Relaxed structures from a DFT study of these cases:
- an O vacancy with added N near the interface of amorphous SiO2 on amorphous InGaZnO4
- an O vacancy near the interface of amorphous SiO2 on amorphous InGaZnO4

They can include metastable forms and reference structures, such as a clean host or a free molecule. Learned potentials proposed many of the starting structures, and made any amorphous part.

A periodic cell (Ga20In20NO149Si35Zn20, charge +3), relaxed in r2SCAN:
245
Lattice="11 0 0 0 11 0 0 0 26.3236" pbc="T T T"
Si 9.36 10.051 0.099
O 4.758 10.262 0.051
O 7.669 9.959 0.219
O 9.867 0.511 0.407
O 6.764 1.879 0.391
Zn 8.925 2.087 0.383
Zn 0.512 5.784 0.447
O 4.675 3.733 0.526
O 1.596 7.474 0.508
Ga 6.289 0.141 0.667
O 2.156 2.468 0.651
O 2.128 10.37 0.792
In 5.443 5.774 0.883
O 9.615 6.027 0.915
O 6.636 7.469 1.147
O 10.048 9.028 1.184
In 8.645 7.549 1.783
Ga 0.941 8.734 1.834
O 9.153 3.284 1.902
Zn 3.049 3.839 1.857
In 1.904 0.986 2.119
O 1.141 4.733 2.078
O 6.029 10.809 2.447
O 4.335 5.392 2.649
Zn 4.612 9.392 2.642
Ga 10.744 3.623 2.697
O 2.753 8.457 2.847
Zn 7.861 2.554 3.033
O 6.016 2.881 3.141
O 0.053 7.494 3.078
O 0.731 10.258 3.101
O 0.5 2.056 3.265
O 3.176 2.519 3.354
O 3.513 10.922 3.362
O 8.182 8.561 3.539
Zn 3.726 6.969 3.641
Zn 7.535 10.346 3.635
Zn 0.863 5.872 3.728
Ga 5.564 4.531 3.789
O 7.039 5.626 3.814
O 8.561 0.987 3.943
In 5.042 1.232 3.927
Ga 2.232 9.843 4.119
O 5.151 8.242 4.263
O 10.397 4.522 4.354
In 10.604 0.657 4.517
Zn 6.899 7.429 4.658
In 9.979 8.208 4.701
O 2.479 6.036 4.872
Ga 2.518 2.197 5.061
In 8.486 4.964 5.245
O 6.349 10.968 5.174
O 1.638 0.595 5.363
O 4.799 4.628 5.496
O 7.312 3.272 5.564
O 9.948 10.018 5.612
O 8.59 6.975 5.74
O 2.181 9.035 5.725
O 4.232 1.911 5.825
Zn 5.287 9.408 5.871
In 7.877 1.251 6.04
O 0.234 7.082 6.064
O 1.795 3.535 6.158
Zn 10.833 3.635 6.196
Ga 2.019 7.319 6.176
O 9.952 1.855 6.278
Ga 3.152 4.837 6.344
Ga 5.773 3.547 6.669
O 6.235 8.028 6.992
O 9.542 4.799 7.189
O 4.128 10.187 7.178
In 1.913 10.546 7.223
O 3.162 6.472 7.383
Ga 10.058 6.598 7.389
Ga 4.535 0.975 7.515
O 6.197 1.885 7.483
Zn 9.905 9.96 7.523
O 6.43 4.938 7.812
O 7.903 10.521 7.769
Zn 5.254 6.624 7.917
O 3.791 3.894 7.954
Ga 7.585 8.628 8.047
O 9.378 8.162 8.098
O 2.792 1.219 8.223
Zn 10.265 1.723 8.302
O 0.203 0.015 8.39
Ga 2.289 2.919 8.587
O 8.431 2.287 8.727
O 0.452 6.205 8.737
O 2.147 8.988 8.72
O 0.471 3.246 8.841
Ga 7.722 4.015 8.835
Ga 7.097 0.795 8.923
O 5.287 0.334 9.239
In 2.308 6.983 9.438
In 4.175 9.614 9.419
Ga 10.723 4.779 9.619
O 4.592 7.571 9.565
Zn 4.65 4.041 9.807
O 8.852 5.177 9.818
O 7.38 8.217 9.872
O 6.459 3.568 10.171
Zn 1.015 9.758 10.179
O 2.992 3.012 10.376
O 7.685 0.347 10.619
O 3.486 5.58 10.622
Ga 7.996 6.617 10.671
O 2.867 10.302 11.04
O 10.457 10.456 11.043
In 8.576 9.549 11.119
O 1.465 7.982 11.213
O 0.368 4.973 11.376
Ga 4.794 6.79 11.384
In 3.101 1.262 11.452
In 7.333 2.196 11.46
Zn 2.241 4.346 11.6
O 9.421 2.447 11.721
O 6.535 6.049 11.67
O 9.207 7.486 11.733
O 5.233 1.658 11.861
Ga 10.523 0.988 12.074
O 4.703 8.486 12.167
O 1.178 1.793 12.266
In 0.177 6.922 12.498
Zn 10.3 3.891 12.65
In 2.69 8.932 12.879
O 7.584 9.489 12.984
O 4.389 5.791 13.131
Si 5.11 1.412 13.46
O 9.842 0.088 13.626
N 7.173 2.929 13.587
O 2.31 4.25 13.56
In 6.269 5.056 13.569
O 2.063 6.91 13.609
Ga 5.752 9.14 13.59
O 3.529 1.341 13.677
O 9.913 5.573 13.712
Zn 8.559 7.915 13.679
O 1.339 10.214 13.815
O 5.954 0.118 13.904
O 10.417 8.418 13.881
Si 3.014 5.663 14.038
Zn 7.912 0.066 14.197
O 5.824 2.784 14.155
In 1.728 2.267 14.294
O 10.666 2.855 14.29
Si 10.845 9.924 14.301
O 8.04 2.166 14.445
O 6.679 7.643 14.424
O 4.088 9.187 14.602
Si 9.417 2.726 15.295
Si 9.747 5.571 15.344
O 6.498 5.304 15.534
O 3.452 5.667 15.577
O 8.711 6.792 15.697
O 9.04 4.186 15.822
Si 7.054 6.777 15.783
O 10.453 10.104 15.879
O 0.158 5.716 16.088
Si 4.018 9.655 16.177
O 1.904 2.079 16.253
O 9.687 1.606 16.391
O 5.402 10.456 16.402
O 7.915 10.782 16.431
O 2.75 10.571 16.533
Si 9.518 0.038 16.796
O 4.418 3.666 16.969
Si 3.624 5.064 17.075
O 6.563 7.474 17.118
O 4.091 8.393 17.174
Si 6.52 0.138 17.305
Si 2.413 0.982 17.298
O 6.271 1.735 17.359
Si 0.645 5.546 17.635
O 2.124 4.895 17.67
Si 4.957 2.512 17.965
O 4.5 6.031 18.037
Si 5.173 7.493 17.973
O 3.766 1.425 18.096
O 0.675 7.042 18.251
O 9.822 10.789 18.337
O 1.263 0.744 18.402
O 10.586 4.613 18.43
O 6.573 10.517 18.786
Si 10.868 0.717 19.196
O 10.093 2.132 19.268
O 5.393 3.156 19.38
O 5.696 8.088 19.387
O 2.678 8.164 19.62
Si 10.353 3.652 19.719
Si 1.229 7.442 19.711
Si 5.918 9.607 19.962
O 3.154 4.024 20.403
O 4.409 10.026 20.385
O 0.227 8.467 20.457
O 0.134 0.097 20.647
O 0.684 3.582 20.61
O 9.123 4.203 20.637
O 1.406 6.083 20.555
Si 4.733 3.885 20.658
O 5.269 5.403 20.867
Si 3.374 8.893 20.901
Si 1.813 4.612 21.059
O 6.806 9.733 21.288
Si 0.623 9.749 21.384
O 2.211 9.676 21.699
O 4.059 7.71 21.796
O 4.997 3.015 21.992
Si 5.015 6.435 22.088
Si 8.845 3.986 22.217
O 7.577 3.029 22.451
O 6.48 6.976 22.453
O 1.943 4.713 22.661
O 6.137 0.832 22.832
O 8.908 8.013 22.837
O 10.905 9.703 22.808
Si 6.824 10.369 22.797
Si 6.158 2.429 22.946
O 10.21 3.435 22.884
O 8.543 5.39 23.031
O 8.406 10.594 23.126
Si 7.862 6.867 23.23
O 4.385 5.566 23.334
Si 9.469 9.421 23.432
Si 2.942 5.023 23.874
O 6.13 9.408 23.874
O 5.841 2.879 24.48
Si 10.602 3.405 24.454
O 0.753 2.304 24.725
O 3.001 3.637 24.733
O 2.368 6.274 24.755
O 7.597 6.899 24.845
O 2.859 9.038 25.034
O 9.691 9.325 25.022
O 2.996 0.864 25.085
O 10.927 4.875 25.105
O 9.136 3.129 25.153
Si 2.254 2.317 25.351
In 8.746 5.213 25.576
In 6.207 8.424 25.618
Si 2.785 7.537 25.683
Si 3.166 10.425 25.853
Si 5.989 3.196 26.051
O 4.337 7.252 26.165
O 6.929 4.518 26.32

A periodic cell (Ga20In20NO149Si35Zn20, charge +3), relaxed in r2SCAN:
245
Lattice="11 0 0 0 11 0 0 0 26.3236" pbc="T T T"
Si 9.339 10.076 0.104
O 4.757 10.285 0.115
O 7.648 9.97 0.232
O 6.766 1.902 0.401
O 9.819 0.536 0.457
Zn 8.913 2.144 0.503
O 4.678 3.737 0.544
O 1.602 7.48 0.515
Zn 0.483 5.811 0.557
Ga 6.303 0.17 0.724
O 2.169 2.528 0.723
O 2.094 10.412 0.812
In 5.447 5.79 0.884
O 9.579 6.037 0.995
O 6.668 7.471 1.156
O 10.05 9.032 1.159
Zn 3.073 3.894 1.937
In 8.65 7.59 1.886
Ga 0.957 8.771 1.855
O 9.19 3.245 2.091
In 1.887 1.023 2.167
O 1.136 4.779 2.2
O 6.065 10.877 2.51
Zn 4.614 9.465 2.647
O 4.384 5.445 2.689
O 2.744 8.508 2.836
Ga 10.778 3.658 2.864
O 0.034 7.522 3.1
O 0.741 10.302 3.145
O 3.5 0.006 3.336
Zn 7.938 2.483 3.256
O 6.112 2.928 3.26
O 0.572 2.101 3.432
O 3.23 2.628 3.453
Zn 3.738 7.052 3.702
O 8.218 8.617 3.667
Ga 5.646 4.607 3.817
Zn 0.902 5.959 3.849
Zn 7.445 10.361 3.828
O 7.112 5.722 3.902
In 5.037 1.299 3.989
Ga 2.257 9.881 4.141
O 8.583 0.928 4.209
O 5.173 8.328 4.239
O 10.433 4.569 4.531
In 10.653 0.669 4.672
Zn 6.889 7.505 4.811
In 10.023 8.209 4.78
O 2.483 6.213 4.96
Ga 2.53 2.253 5.123
O 6.231 0.026 5.281
In 8.505 5.029 5.347
O 1.728 0.621 5.449
O 4.901 4.744 5.52
O 2.66 9.089 5.721
O 7.342 3.355 5.788
O 10.535 9.899 5.765
O 4.225 1.931 5.907
O 8.652 7.028 5.888
Zn 5.091 9.45 5.912
O 0.258 7.037 6.164
In 7.872 1.315 6.307
O 1.883 3.623 6.299
Ga 3.218 5.02 6.251
O 10.053 1.923 6.353
Zn 10.853 3.701 6.365
Ga 1.975 7.568 6.484
Ga 5.751 3.679 6.828
O 6.248 8.05 6.878
In 2.022 10.539 7.273
O 9.425 4.893 7.442
O 3.244 6.503 7.427
Ga 4.535 1.062 7.603
Ga 10.053 6.717 7.551
Zn 9.987 9.951 7.603
O 4.299 10.227 7.553
O 8.111 10.617 7.551
O 6.148 1.976 7.655
O 3.997 3.967 7.86
Ga 7.548 8.866 7.903
Zn 5.282 6.747 7.967
O 6.447 4.999 8.107
O 1.619 8.641 8.197
O 2.764 1.324 8.257
Ga 2.378 3.115 8.333
O 9.27 8.215 8.319
Zn 10.312 1.707 8.354
O 0.303 0.051 8.472
O 8.489 2.36 8.612
O 0.558 3.281 8.74
Ga 8.047 4.177 8.777
O 0.468 6.225 8.866
Ga 6.872 1.568 9.419
In 2.371 7.042 9.405
O 4.458 7.709 9.536
O 5.065 0.828 9.647
O 6.898 9.046 9.63
Zn 4.888 4.145 9.724
Ga 10.945 4.713 9.723
In 4.866 9.74 9.71
Zn 0.875 9.65 9.894
O 3.091 3.155 10.192
O 6.656 3.355 10.249
O 9.132 4.882 10.175
O 2.725 10.192 10.444
In 3.02 1.195 10.644
O 3.7 5.6 10.554
O 7.569 0.652 10.886
In 8.359 9.638 10.948
O 10.348 10.274 10.947
O 1.701 8.003 11.294
O 0.71 4.933 11.429
Ga 4.551 7.054 11.394
O 6.452 6.5 11.514
O 9.663 2.438 11.597
Zn 2.611 4.364 11.607
Ga 8.727 5.619 11.825
O 9.249 7.354 11.803
Ga 10.549 0.837 11.919
O 4.858 8.903 11.876
In 7.599 2.403 12.048
N 6.74 5.391 11.995
O 1.267 1.62 12.112
O 3.785 0.511 12.498
In 0.303 6.995 12.463
Zn 10.935 3.562 12.577
In 2.842 9.46 12.554
O 5.663 2.516 12.914
O 7.653 9.482 12.911
O 4.043 6.734 13.132
O 9.835 5.249 13.415
O 9.96 0.04 13.544
Si 4.893 1.171 13.467
O 3.087 4.302 13.479
Ga 5.753 9.199 13.516
Zn 8.609 8.002 13.686
O 5.988 0.066 13.858
O 10.519 8.417 13.868
O 1.414 10.332 13.897
Si 2.996 5.892 14.009
O 1.539 6.472 13.985
Zn 7.958 0.075 14.082
O 8.242 2.006 14.079
In 1.817 1.524 14.211
O 10.917 2.698 14.28
Si 10.887 9.913 14.302
O 6.527 7.779 14.394
O 4.01 9.302 14.453
In 4.885 3.76 14.576
O 6.39 5.092 14.626
O 3.996 1.829 14.668
Si 9.481 2.504 15.038
Si 9.583 5.328 15.076
O 8.485 6.539 15.208
Si 6.804 6.484 15.309
O 3.633 5.668 15.525
O 8.955 3.944 15.569
O 10.445 10.052 15.857
O 10.853 5.633 16
Si 4.021 9.555 16.075
O 1.685 1.74 16.194
O 9.694 1.541 16.306
O 5.388 10.363 16.363
O 7.898 10.75 16.376
O 2.755 10.371 16.631
Si 9.499 0.007 16.752
O 4.409 3.692 16.845
O 6.395 6.701 16.844
O 4.197 8.18 16.889
Si 3.489 5.077 17.047
Si 6.501 0.11 17.214
O 6.178 1.714 17.205
Si 2.334 0.805 17.308
O 1.955 4.798 17.403
Si 0.448 5.441 17.498
Si 5.194 7.277 17.784
Si 4.891 2.462 17.881
O 3.671 1.439 18.007
O 4.258 5.981 18.133
O 0.56 6.917 18.15
O 9.788 10.728 18.292
O 10.508 4.489 18.401
O 1.269 0.591 18.497
O 6.573 10.573 18.727
O 5.864 8.046 19.045
Si 10.823 0.609 19.206
O 10.077 2.036 19.281
O 5.322 3.131 19.273
O 2.591 8.059 19.444
Si 1.148 7.333 19.596
Si 10.331 3.559 19.724
Si 5.922 9.524 19.788
O 4.369 9.862 20.104
O 3.151 3.988 20.414
O 0.173 8.357 20.379
O 1.366 5.995 20.461
O 0.68 3.503 20.594
Si 4.736 3.829 20.618
O 9.129 4.113 20.674
Si 3.331 8.778 20.702
O 0.024 10.968 20.658
O 5.327 5.325 20.806
Si 1.786 4.56 21.046
O 6.695 9.638 21.191
Si 0.592 9.617 21.331
O 2.201 9.568 21.543
O 4.075 7.621 21.581
O 5.049 2.941 21.924
Si 5.021 6.376 22.004
Si 8.852 3.935 22.263
O 6.465 6.935 22.416
O 7.608 2.949 22.507
O 1.899 4.716 22.645
Si 6.82 10.292 22.699
O 6.143 0.762 22.785
O 8.906 7.945 22.848
O 10.942 9.542 22.789
Si 6.166 2.359 22.941
O 8.423 10.514 22.927
O 10.222 3.438 22.963
O 8.504 5.345 23.038
O 4.35 5.537 23.242
Si 7.831 6.824 23.226
Si 9.469 9.375 23.388
Si 2.912 5.051 23.849
O 6.186 9.35 23.831
O 5.802 2.817 24.47
Si 10.608 3.439 24.54
O 2.384 6.341 24.695
O 0.757 2.337 24.814
O 2.98 3.692 24.754
O 7.563 6.883 24.838
O 9.64 9.414 24.986
O 2.868 9.081 25.071
O 3.017 0.918 25.155
O 10.936 4.919 25.171
O 9.154 3.167 25.257
Si 2.266 2.37 25.419
In 8.743 5.26 25.625
In 6.227 8.445 25.631
Si 2.788 7.561 25.684
Si 3.166 10.462 25.904
Si 5.975 3.193 26.038
O 4.345 7.264 26.156
O 6.903 4.53 26.27

A periodic cell (Ga20In20NO149Si35Zn20, charge +4, net moment 1 μB), relaxed in r2SCAN:
245
Lattice="11 0 0 0 11 0 0 0 26.3236" pbc="T T T"
Si 9.294 10.075 0.114
O 4.737 10.255 0.096
O 7.615 9.967 0.207
O 6.76 1.888 0.405
O 9.757 0.542 0.517
O 1.551 7.466 0.494
Zn 8.86 2.156 0.569
O 4.685 3.735 0.571
Zn 0.473 5.783 0.553
Ga 6.262 0.16 0.714
O 2.195 2.507 0.732
O 2.077 10.394 0.824
In 5.401 5.781 0.877
O 9.549 5.982 0.952
O 6.609 7.466 1.13
O 9.998 9.036 1.176
In 8.599 7.543 1.813
Ga 0.936 8.723 1.849
Zn 3.024 3.874 1.97
O 9.082 3.272 2.126
In 1.91 1.002 2.179
O 1.095 4.753 2.177
O 6.024 10.808 2.491
Zn 4.618 9.374 2.647
O 4.301 5.413 2.665
Ga 10.738 3.638 2.833
O 2.751 8.44 2.808
O 0.003 7.473 3.05
O 5.969 2.852 3.155
O 0.712 10.206 3.179
O 0.428 2.005 3.263
O 3.496 10.934 3.348
Zn 7.825 2.562 3.355
O 3.113 2.539 3.476
O 8.148 8.544 3.574
Zn 3.687 6.984 3.741
Zn 7.477 10.316 3.726
Ga 5.545 4.527 3.769
O 7.018 5.626 3.878
Zn 0.843 5.93 3.88
In 5.029 1.207 4.005
O 8.542 0.922 4.063
Ga 2.26 9.791 4.11
O 5.147 8.245 4.276
O 10.404 4.521 4.48
In 10.61 0.625 4.594
In 9.963 8.221 4.69
Zn 6.881 7.432 4.767
O 2.44 6.125 4.979
Ga 2.53 2.161 5.191
In 8.429 4.943 5.327
O 6.3 10.913 5.251
O 4.772 4.531 5.446
O 1.63 0.565 5.461
O 7.312 3.177 5.553
O 2.601 9.04 5.7
O 9.902 9.994 5.685
O 8.63 6.958 5.771
O 4.207 1.778 5.933
Zn 5.134 9.374 5.934
O 0.246 7.157 6.044
In 7.896 1.168 6.191
O 10.008 1.831 6.308
O 1.846 3.52 6.336
Zn 10.831 3.625 6.294
Ga 3.171 4.931 6.286
Ga 1.981 7.516 6.505
Ga 5.711 3.524 6.723
O 6.278 8.037 6.951
O 9.49 4.793 7.243
In 2.066 10.491 7.279
O 3.254 6.437 7.411
Ga 10.061 6.627 7.377
O 6.205 1.851 7.528
O 4.251 10.13 7.51
Zn 9.988 9.891 7.584
Ga 4.573 0.955 7.69
O 6.534 4.972 7.681
O 3.982 3.889 7.889
Zn 5.294 6.619 7.912
O 7.913 10.637 7.913
Ga 7.568 8.752 8.029
O 9.325 8.148 8.17
O 1.679 8.597 8.19
Zn 10.371 1.68 8.319
O 2.797 1.247 8.351
Ga 2.354 3.048 8.413
O 0.3 10.967 8.424
O 8.558 2.309 8.628
Ga 7.871 4.07 8.677
O 0.479 6.138 8.651
O 0.524 3.244 8.823
Ga 7.121 1.052 9.097
In 2.34 6.973 9.424
O 5.271 0.521 9.537
O 4.525 7.558 9.516
Ga 10.729 4.773 9.597
In 4.687 9.558 9.737
Zn 4.781 4.095 9.829
O 8.87 5.202 9.809
O 6.541 3.313 9.888
O 7.238 8.441 9.863
Zn 0.862 9.617 9.956
O 3.071 3.075 10.259
O 3.485 5.58 10.614
Ga 7.901 6.677 10.56
O 2.775 10.112 10.608
O 7.661 0.564 10.814
In 2.857 1.129 10.802
O 10.406 10.456 10.982
O 1.385 8.012 11.092
In 8.499 9.655 11.129
O 6.406 5.889 11.152
O 0.422 5.008 11.317
Ga 4.811 6.699 11.42
In 7.488 2.533 11.541
Zn 2.27 4.311 11.522
O 9.54 2.542 11.7
O 9.105 7.502 11.665
Ga 10.522 0.985 12.02
O 4.708 8.533 12.02
O 1.207 1.755 12.061
In 0.129 6.954 12.392
O 5.635 2.639 12.528
O 3.613 0.779 12.737
Zn 10.532 3.887 12.686
In 2.666 9.069 12.712
O 7.55 9.451 12.998
O 4.398 5.761 13.17
Si 4.943 1.407 13.404
O 2.29 4.271 13.48
O 2.057 7.002 13.498
Ga 5.733 9.124 13.534
O 9.79 0.104 13.576
Zn 8.492 7.825 13.618
O 5.996 0.232 13.721
O 10.124 5.542 13.695
O 1.289 10.271 13.729
N 7.801 3.176 13.83
O 10.369 8.435 13.772
In 2.047 2.051 14.049
Si 2.933 5.726 13.951
Zn 7.878 0.036 14.171
O 10.912 2.72 14.228
In 5.301 4.122 14.208
Si 10.798 9.924 14.229
O 6.55 7.587 14.338
O 4.083 9.261 14.483
O 8.271 2.233 14.565
O 4.331 2.328 14.614
Si 9.825 5.588 15.292
Si 9.817 2.686 15.374
O 6.54 5.089 15.395
O 3.4 5.617 15.509
O 8.621 6.682 15.469
Si 6.954 6.611 15.578
O 9.349 4.133 15.847
O 10.428 10.047 15.817
O 1.864 1.979 16.04
Si 4.068 9.681 16.078
O 0.128 5.929 16.154
O 5.466 10.481 16.276
O 7.959 10.886 16.389
O 9.909 1.558 16.465
O 2.791 10.565 16.462
Si 9.575 -0.001 16.792
O 4.417 3.764 16.957
O 6.53 7.234 16.986
O 4.162 8.408 17.045
Si 3.528 5.11 17.067
Si 6.529 0.201 17.231
Si 2.402 0.988 17.175
O 6.243 1.795 17.273
O 2.04 4.895 17.644
Si 0.58 5.604 17.681
Si 4.931 2.553 17.911
Si 5.194 7.476 17.874
O 3.73 1.482 17.985
O 4.364 6.1 18.03
O 1.252 0.783 18.287
O 9.858 10.738 18.336
O 0.646 7.063 18.356
O 10.545 4.633 18.468
O 6.561 10.586 18.714
Si 10.904 0.713 19.158
O 5.761 8.127 19.245
O 10.107 2.119 19.272
O 5.367 3.147 19.348
O 2.68 8.18 19.638
Si 10.34 3.641 19.744
Si 1.243 7.447 19.795
Si 5.934 9.63 19.875
O 4.425 10.031 20.314
O 3.144 4 20.395
O 0.245 0.108 20.599
O 0.667 3.592 20.641
Si 4.727 3.881 20.636
O 1.452 6.088 20.629
O 0.254 8.464 20.564
O 9.118 4.162 20.697
O 5.255 5.403 20.837
Si 3.409 8.914 20.894
Si 1.822 4.593 21.085
O 6.805 9.741 21.22
Si 0.68 9.786 21.413
O 2.268 9.693 21.733
O 4.133 7.74 21.769
O 5.013 3.029 21.978
Si 5.047 6.438 22.064
Si 8.852 3.978 22.28
O 6.535 6.941 22.408
O 7.574 3.05 22.553
O 1.969 4.645 22.689
Si 6.813 10.367 22.738
O 6.121 0.828 22.792
O 10.923 9.808 22.82
O 8.957 8.041 22.852
Si 6.136 2.421 22.959
O 10.194 3.406 22.983
O 8.59 5.406 23.092
O 8.393 10.613 23.064
Si 7.895 6.9 23.226
O 4.4 5.589 23.321
Si 9.482 9.482 23.415
O 6.141 9.389 23.82
Si 2.964 5.04 23.88
O 5.783 2.832 24.499
Si 10.632 3.402 24.538
O 2.352 6.311 24.707
O 0.797 2.331 24.811
O 3.027 3.691 24.802
O 7.602 6.955 24.837
O 9.682 9.445 25.014
O 10.923 4.905 25.149
O 2.825 9.069 25.067
O 3.023 0.9 25.161
O 9.208 3.136 25.327
Si 2.303 2.362 25.43
In 8.715 5.253 25.542
In 6.166 8.448 25.601
Si 2.751 7.548 25.673
Si 3.142 10.442 25.902
Si 5.973 3.194 26.058
O 4.305 7.258 26.15
O 6.909 4.532 26.27

A periodic cell (Ga20In20NO149Si35Zn20, charge +4, net moment 1 μB), relaxed in r2SCAN:
245
Lattice="11 0 0 0 11 0 0 0 26.3236" pbc="T T T"
O 6.939 4.524 0.049
Si 9.38 10.056 0.102
O 7.683 9.953 0.209
O 4.747 10.248 0.189
Zn 8.948 2.084 0.415
O 9.871 0.5 0.512
O 6.803 1.876 0.496
Zn 0.51 5.785 0.495
O 1.623 7.441 0.505
Ga 6.324 0.123 0.736
O 2.184 2.452 0.74
O 4.723 3.695 0.666
O 2.078 10.337 0.809
In 5.457 5.784 0.945
O 9.611 5.99 0.99
O 6.669 7.476 1.149
O 10.075 8.997 1.149
In 8.663 7.564 1.812
Ga 0.983 8.729 1.819
Zn 3.077 3.828 1.944
O 9.208 3.212 1.998
O 1.176 4.721 2.125
In 1.891 0.947 2.158
O 6.079 10.843 2.528
Zn 4.617 9.418 2.593
Ga 10.815 3.591 2.743
O 4.347 5.412 2.711
O 2.762 8.463 2.822
O 0.071 7.468 3.046
Zn 7.962 2.375 3.09
O 0.744 10.234 3.159
O 3.503 10.96 3.337
O 0.564 2.036 3.375
O 3.28 2.592 3.509
O 6.194 2.856 3.478
O 8.216 8.558 3.609
Zn 3.731 7.02 3.734
Ga 5.561 4.533 3.83
O 7.026 5.662 3.848
Zn 0.946 5.904 3.752
Zn 7.466 10.299 3.811
In 5.053 1.211 4.032
Ga 2.273 9.814 4.131
O 8.563 0.899 4.184
O 5.178 8.293 4.218
O 10.465 4.489 4.4
In 10.646 0.616 4.613
In 10.033 8.173 4.683
Zn 6.893 7.463 4.77
O 2.453 6.147 4.953
In 8.527 4.961 5.101
Ga 2.602 2.154 5.17
O 6.273 10.931 5.312
O 1.713 0.563 5.467
O 4.822 4.617 5.526
O 2.706 9.039 5.71
O 10.406 9.867 5.707
O 8.688 6.938 5.777
Zn 5.065 9.374 5.918
O 4.268 1.816 6
O 7.471 3.408 6.107
O 0.266 7.13 6.114
Zn 10.868 3.533 6.175
In 7.803 1.22 6.299
O 1.853 3.499 6.301
Ga 3.138 4.943 6.253
O 9.992 1.776 6.368
Ga 1.989 7.545 6.503
O 6.247 7.986 6.832
Ga 5.605 3.535 6.852
O 9.575 4.761 7.123
In 2.126 10.496 7.287
O 3.218 6.43 7.408
Ga 10.064 6.578 7.383
Zn 10.007 10.183 7.508
O 4.307 10.107 7.601
O 8.131 10.455 7.619
O 6.196 1.927 7.698
Ga 4.666 0.912 7.802
Zn 5.27 6.607 7.839
O 3.897 3.892 7.887
Ga 7.498 8.761 7.919
O 6.39 4.938 7.994
Ga 8.078 4.074 8.071
O 1.68 8.612 8.219
O 0.392 0.045 8.438
O 2.86 1.214 8.4
Zn 10.321 1.7 8.367
Ga 2.305 2.992 8.368
O 8.904 7.59 8.461
O 8.511 2.371 8.738
O 0.443 6.134 8.703
O 0.485 3.232 8.769
In 2.338 6.942 9.409
O 4.535 7.57 9.442
O 5.441 0.488 9.612
Ga 10.764 4.718 9.641
Ga 6.998 1.535 9.698
O 8.863 5.052 9.723
Zn 4.659 3.981 9.765
O 7.029 8.706 9.777
In 4.819 9.571 9.843
Zn 0.854 9.571 9.931
Ga 8.128 6.875 10.078
O 2.897 3.058 10.224
O 6.275 3.145 10.298
O 3.578 5.547 10.569
In 2.489 1.141 10.815
O 2.869 10.137 10.758
O 10.367 10.387 10.814
O 8.12 0.732 10.994
O 6.69 6.026 11.002
Ga 4.953 6.693 11.127
O 1.418 7.992 11.087
In 8.452 9.654 11.061
O 0.493 5.048 11.307
In 7.683 4.128 11.351
O 9.084 7.552 11.512
Ga 9.982 1.125 11.623
Zn 2.373 4.314 11.581
O 0.748 1.763 11.846
O 9.3 2.999 11.8
O 4.721 8.36 11.975
In 0.13 6.944 12.361
O 4.586 3.5 12.511
O 5.876 1.044 12.58
In 2.65 9.014 12.677
O 3.264 1.308 12.816
Zn 10.768 3.873 12.753
O 7.338 9.597 12.948
N 5.286 4.469 13.118
O 4.505 5.634 13.107
Si 4.723 1.887 13.233
O 9.637 0.157 13.275
Zn 7.597 0.634 13.254
O 2.13 4.347 13.489
O 2.22 7.01 13.469
Zn 8.472 7.928 13.499
Ga 5.738 8.84 13.472
O 10.321 8.508 13.609
O 1.193 10.374 13.642
O 10.1 5.577 13.655
In 1.531 1.582 13.989
Si 2.944 5.647 13.987
Si 10.62 10.052 14.014
O 10.709 2.62 14.227
O 6.689 7.418 14.217
O 4.177 9.372 14.363
O 7.971 2.138 14.552
O 4.836 2.205 14.778
Si 9.431 2.562 15.201
Si 9.797 5.509 15.259
In 6.409 3.227 15.487
O 3.432 5.652 15.513
O 8.698 6.684 15.542
Si 7.052 6.634 15.631
O 10.292 10.182 15.597
O 9.099 4.093 15.661
O 6.459 5.182 15.671
O 2.041 2.069 15.871
Si 4.109 9.797 15.979
O 0.144 5.657 16.111
O 5.471 10.645 16.186
O 2.78 10.625 16.299
O 9.763 1.609 16.448
Si 9.523 0.028 16.741
O 7.921 10.809 16.666
O 6.563 7.507 16.88
Si 2.432 1.056 17.036
Si 3.61 5.151 17.048
O 4.173 8.532 16.96
O 4.522 3.789 17.077
Si 6.502 0.227 17.275
O 6.272 1.9 17.298
O 2.143 4.878 17.661
Si 0.615 5.441 17.653
Si 5.219 7.608 17.79
O 3.752 1.44 17.934
O 4.457 6.195 17.939
Si 4.893 2.538 18.041
O 1.279 0.926 18.135
O 10.043 10.639 18.204
O 0.572 6.913 18.315
O 10.621 4.431 18.433
O 6.258 10.763 18.788
Si 0 0.644 19.06
O 5.736 8.22 19.194
O 10.108 1.972 19.318
O 5.344 3.012 19.495
O 2.586 8.047 19.629
Si 10.379 3.498 19.748
Si 1.13 7.335 19.764
Si 5.781 9.688 19.917
O 3.167 4.053 20.441
O 4.254 9.949 20.374
O 0.47 10.991 20.439
O 0.139 8.373 20.506
O 0.714 3.46 20.645
O 1.307 5.996 20.645
Si 4.726 3.836 20.748
O 9.142 4.06 20.655
O 5.369 5.315 20.888
Si 3.311 8.751 20.908
Si 1.789 4.539 21.117
O 6.674 9.791 21.247
Si 0.632 9.678 21.351
O 4.107 7.596 21.725
O 2.165 9.427 21.816
O 4.956 3 22.103
Si 5.076 6.364 22.091
Si 8.853 3.931 22.244
O 7.557 3.014 22.528
O 6.519 6.955 22.464
O 1.963 4.605 22.718
O 10.795 9.878 22.691
O 8.94 8.021 22.847
Si 6.72 10.35 22.792
O 6.06 0.821 22.896
O 10.216 3.393 22.936
Si 6.138 2.412 23.034
O 8.588 5.376 22.998
O 8.295 10.572 23.122
Si 7.915 6.848 23.22
O 4.419 5.512 23.335
Si 9.434 9.473 23.401
Si 2.976 4.99 23.901
O 6.035 9.368 23.863
Si 10.623 3.413 24.503
O 5.848 2.843 24.581
O 2.403 6.279 24.722
O 0.78 2.325 24.81
O 3.041 3.646 24.835
O 7.648 6.887 24.84
O 9.728 9.426 24.985
O 10.934 4.894 25.137
O 2.901 9.031 25.072
O 3.02 0.861 25.168
O 9.158 3.141 25.211
Si 2.283 2.32 25.432
In 8.757 5.222 25.618
In 6.234 8.398 25.607
Si 2.815 7.513 25.683
Si 3.172 10.408 25.912
Si 6.017 3.183 26.144
O 4.366 7.22 26.169
